Relaxed point defects in Na2CdTe2 (Cmc21)

Each is one defect in a periodic cell, named by the atoms that it adds and removes. Nearby atoms may have rearranged, and its site needn't be the most stable one. Unless it was free, the lattice is the bulk crystal's, which may come from another functional.

One interstitial H atom (Cd8HNa16Te16, net moment 1 μB), relaxed in r2SCAN+rVV10 with the lattice free:
41
Lattice="-4.6264 0.0054 -7.2338 0 -0.0108 14.4677 0 17.6238 -0.021" pbc="T T T"
Na -4.626 0.418 -7.205
Cd -4.626 7.139 -5.924
Na -4.626 3.407 -5.311
Te -4.626 14.52 -5.206
Te -4.626 9.935 -5.043
Na -2.316 8.365 -3.582
Na -4.626 17.189 -3.612
Cd -2.297 1.675 -2.347
Cd -4.626 10.416 -2.101
Na -2.282 5.349 -1.751
Te -2.273 11.99 -1.655
Te -4.626 3.096 -1.57
Te -4.626 7.503 -1.586
Te -2.307 16.48 -1.571
Na -4.626 14.212 -1.501
H -4.626 10.271 -0.058
Na -4.626 0.41 0.005
Na -2.292 9.292 0.014
Cd -4.626 7.06 1.204
Cd -2.32 15.937 1.247
Na -4.626 3.401 1.831
Te -4.626 9.937 2.031
Te -4.626 14.464 1.963
Te -2.325 1.125 2.076
Te -2.312 5.677 2.076
Na -2.269 12.245 2.254
Na -4.626 17.118 3.605
Na -2.309 8.359 3.651
Cd -2.328 1.669 4.887
Cd -4.626 10.487 4.934
Na -2.343 5.344 5.483
Te -2.352 11.985 5.579
Te -4.626 3.102 5.719
Te -4.626 7.682 5.705
Te -2.318 16.475 5.663
Na -4.626 14.215 5.833
Na -2.333 9.287 7.248
Cd -2.305 15.931 8.481
Te -2.3 1.119 9.31
Te -2.312 5.672 9.31
Na -2.356 12.24 9.488
